Relaxed point defects in Ag2GeS3 (P21/c)

Each is one defect in a periodic cell, named by the atoms that it adds and removes. Nearby atoms may have rearranged, and its site needn't be the most stable one. Unless it was free, the lattice is the bulk crystal's, which may come from another functional.

One S vacancy (Ag16Ge8S23, charge +2), loosely relaxed in r2SCAN+rVV10:
47
Lattice="6.7005 -6.7101 -0.1718 6.7005 6.7101 -0.1718 -0.077 0 11.9813" pbc="T T T"
S 10.772 -1.705 0.477
S 3.974 -1.532 0.551
Ge 6.086 -1.057 0.749
Ge 6.19 5.28 0.685
S 6.287 1.234 0.852
Ag 10.32 2.998 1.36
Ag 4.196 2.592 1.51
S 7.285 -1.966 2.351
S 7.425 4.871 2.379
Ag 9.624 -0.997 2.658
Ag 3.234 -0.917 2.917
S 9.548 1.486 3.055
Ag 7.167 2.375 3.064
S 2.709 1.531 3.205
Ag 7.086 -4.113 3.473
Ag 6.135 -0.748 4.163
Ag 6.026 5.737 4.233
S 10.55 -2.181 4.724
Ge 10.604 2.27 4.824
Ge 3.885 2.248 4.921
S 3.956 -2.155 4.996
S 5.951 1.561 5.067
S 5.892 -5.34 5.199
S 7.365 -1.623 6.425
S 7.375 5.27 6.522
Ge 9.408 -2.325 6.714
S 9.34 2.169 6.726
Ge 2.696 -2.245 6.914
S 2.774 2.102 6.92
Ag 7.188 0.703 7.32
Ag 7.012 -5.875 7.476
S 10.568 -1.518 8.384
Ag 6.232 4.146 8.415
Ag 6.227 -2.221 8.525
S 3.803 -1.478 8.645
Ag 10.288 0.938 8.758
S 6.014 1.824 9.187
S 5.931 -4.649 9.311
Ag 3.577 0.958 9.252
Ag 9.247 4.026 10.24
Ag 9.351 -2.551 10.265
Ge 0.901 0.927 10.283
S 7.086 5.458 10.625
S 7.149 -1.227 10.757
Ge 7.28 1.049 10.81
S 9.354 1.685 10.994
S 2.527 1.84 11.371

One S vacancy (Ag16Ge8S23), loosely relaxed in r2SCAN+rVV10:
47
Lattice="6.7005 -6.7101 -0.1718 6.7005 6.7101 -0.1718 -0.077 0 11.9813" pbc="T T T"
S 4.034 -1.577 0.677
S 6.107 -5.535 0.828
Ge 6.142 -1.022 0.844
Ge 5.56 5.49 0.791
S 6.4 1.258 0.929
Ag 3.935 1.662 1.101
Ag 4.111 -4.028 1.172
S 7.301 -2.022 2.418
S 7.07 4.914 2.418
Ag 2.727 -0.886 2.722
S 9.574 1.612 2.945
Ag 6.943 -4.512 2.986
Ag 9.28 -0.796 3.221
S 2.745 1.628 3.244
Ag 7.17 2.601 3.177
Ag 6.115 -0.891 4.294
Ag 6.254 6.257 4.252
Ge 10.648 2.374 4.703
S 10.722 -2.06 4.856
S 3.815 -2.049 4.869
Ge 3.979 2.336 4.902
S 5.985 1.497 5.063
S 5.997 -4.94 5.266
S 7.362 5.078 6.496
S 7.421 -1.546 6.571
S 9.436 2.128 6.638
Ge 9.467 -2.287 6.771
Ge 2.722 -2.294 6.877
S 2.794 2.136 6.862
Ag 7.258 0.813 7.371
Ag 0.706 0.644 7.612
S 10.59 -1.533 8.497
Ag 6.305 -2.435 8.645
S 3.878 -1.579 8.593
Ag 10.423 0.98 8.687
Ag 6.389 4.427 8.704
Ag 3.697 0.882 8.894
S 6.105 -4.88 9.154
S 6.037 1.929 9.21
Ag 9.15 -2.59 10.201
Ag 2.526 -2.532 10.473
S 7.128 -1.205 10.797
Ge 7.275 1.089 10.807
Ge 7.174 -5.734 10.885
S 9.353 1.725 10.859
S 7.108 5.443 10.905
S 2.551 1.757 11.012

One S vacancy (Ag16Ge8S23, charge -2), loosely relaxed in r2SCAN+rVV10:
47
Lattice="6.7005 -6.7101 -0.1718 6.7005 6.7101 -0.1718 -0.077 0 11.9813" pbc="T T T"
Ag 4.852 -4.554 0.61
S 4.097 -2.012 0.67
S 10.829 -1.69 0.71
Ge 6.115 -1.189 0.771
S 6.159 1.104 0.866
Ge 12.763 -0.568 1.14
Ag 3.924 2.522 1.215
S 7.201 -2.198 2.395
Ag 6.823 -5.022 2.534
Ag 2.895 -1.095 2.66
Ag 9.413 -0.936 2.657
S 7.23 4.727 2.656
S 9.687 1.578 2.782
Ag 7.243 2.254 2.941
S 2.712 1.43 3.15
Ag 6.126 -0.983 4.252
Ge 10.642 2.271 4.617
Ag 6.193 5.87 4.624
S 10.547 -2.157 4.675
Ge 3.88 2.249 4.808
S 3.797 -2.136 4.927
S 5.921 1.444 4.943
S 6.015 -5.044 5.018
S 7.409 -1.498 6.539
S 9.427 2.026 6.582
Ge 9.446 -2.283 6.691
Ge 2.659 -2.4 6.899
S 2.899 2.121 6.886
S 7.271 4.924 6.857
Ag 7.056 0.94 7.275
Ag 0.875 0.653 7.397
S 10.643 -1.335 8.26
Ag 6.29 -2.381 8.627
S 3.835 -1.58 8.567
S 6.134 -4.854 8.822
Ag 10.423 1.169 8.878
Ag 3.431 0.773 9.298
S 5.909 1.876 9.262
Ag 6.219 4.426 9.325
Ag 9.789 -2.309 10.354
Ag 2.34 -2.141 10.58
S 7.217 -1.229 10.763
Ge 7.207 1.052 10.834
S 9.195 1.988 10.887
Ge 6.792 -5.097 10.981
S 2.358 2.063 11.076
S 7.006 5.961 11.163

One S vacancy (Ag16Ge8S23, charge -1, atomic moments summing to 0.7 μB), loosely relaxed in r2SCAN+rVV10:
47
Lattice="6.7005 -6.7101 -0.1718 6.7005 6.7101 -0.1718 -0.077 0 11.9813" pbc="T T T"
S 4.188 -2.215 0.663
S 10.759 -1.832 0.711
Ag 4.905 -4.852 0.834
Ge 6.132 -1.22 0.784
S 6.154 1.076 0.882
Ge 12.651 -0.666 0.974
Ag 3.879 2.346 1.2
S 7.23 -2.084 2.478
Ag 2.976 -1.14 2.553
Ag 9.448 -0.845 2.638
S 7.237 4.89 2.586
Ag 7.007 -4.73 2.696
S 9.72 1.653 2.751
Ag 7.276 2.382 2.877
S 2.759 1.344 3.217
Ag 6.067 -0.796 4.245
Ge 10.652 2.328 4.627
Ag 6.082 5.794 4.595
S 10.489 -2.143 4.672
Ge 3.902 2.274 4.84
S 3.812 -2.089 4.914
S 5.993 -5.101 5.028
S 5.988 1.601 4.953
S 7.385 -1.528 6.526
S 9.399 2.083 6.557
Ge 9.429 -2.278 6.709
S 7.29 5.055 6.804
Ge 2.659 -2.336 6.884
S 2.904 2.136 6.913
Ag 7.446 -5.884 7.226
Ag 7.095 0.878 7.3
S 10.641 -1.351 8.279
Ag 6.284 -2.387 8.589
S 3.83 -1.581 8.58
Ag 10.311 1.133 8.818
S 6.033 -4.824 8.977
Ag 6.28 4.404 9.139
Ag 3.489 0.765 9.318
S 5.93 1.866 9.256
Ag 9.657 -2.241 10.355
Ag 2.399 -2.267 10.585
S 7.179 -1.242 10.753
Ge 7.202 1.037 10.846
S 9.212 1.905 10.933
Ge 6.859 -5.224 11.027
S 2.357 2.06 11.068
S 7.016 5.864 11.094

One S vacancy (Ag16Ge8S23, charge +1, atomic moments summing to 0.7 μB), relaxed in r2SCAN+rVV10:
47
Lattice="6.7005 -6.7101 -0.1718 6.7005 6.7101 -0.1718 -0.077 0 11.9813" pbc="T T T"
S 3.998 -1.558 0.498
S 10.771 -1.732 0.552
Ge 6.227 4.631 0.601
Ge 6.097 -1.064 0.747
S 6.299 1.222 0.886
Ag 10.21 3.017 1.356
Ag 4.096 2.555 1.497
S 7.301 -1.962 2.346
S 7.325 4.983 2.472
Ag 9.653 -0.91 2.635
Ag 3.093 -1.016 2.805
S 9.469 1.524 3.084
Ag 7.089 2.557 3.135
S 2.69 1.459 3.232
Ag 7.111 -4.12 3.438
Ag 6.081 -0.816 4.157
Ag 5.945 5.7 4.376
S 10.485 -2.212 4.696
Ge 10.596 2.285 4.807
Ge 3.867 2.216 4.925
S 3.91 -2.139 4.962
S 5.92 1.499 5.058
S 5.886 -5.309 5.154
S 7.372 -1.606 6.421
S 7.36 5.236 6.563
Ge 9.407 -2.318 6.718
S 9.391 2.167 6.746
Ge 2.692 -2.244 6.904
S 2.789 2.103 6.949
Ag 7.242 0.734 7.287
Ag 7.12 -5.828 7.408
S 10.598 -1.461 8.334
Ag 6.237 -2.216 8.518
S 3.819 -1.489 8.62
Ag 6.265 4.236 8.608
Ag 10.391 0.994 8.813
Ag 3.649 0.937 9.238
S 6.065 1.83 9.167
S 5.997 -4.627 9.269
Ag 9.167 4.005 10.176
Ag 9.44 -2.348 10.325
Ge 0.951 0.93 10.275
S 7.147 -1.21 10.739
S 7.168 5.508 10.658
Ge 7.275 1.065 10.835
S 9.356 1.695 11.009
S 2.573 1.957 11.254
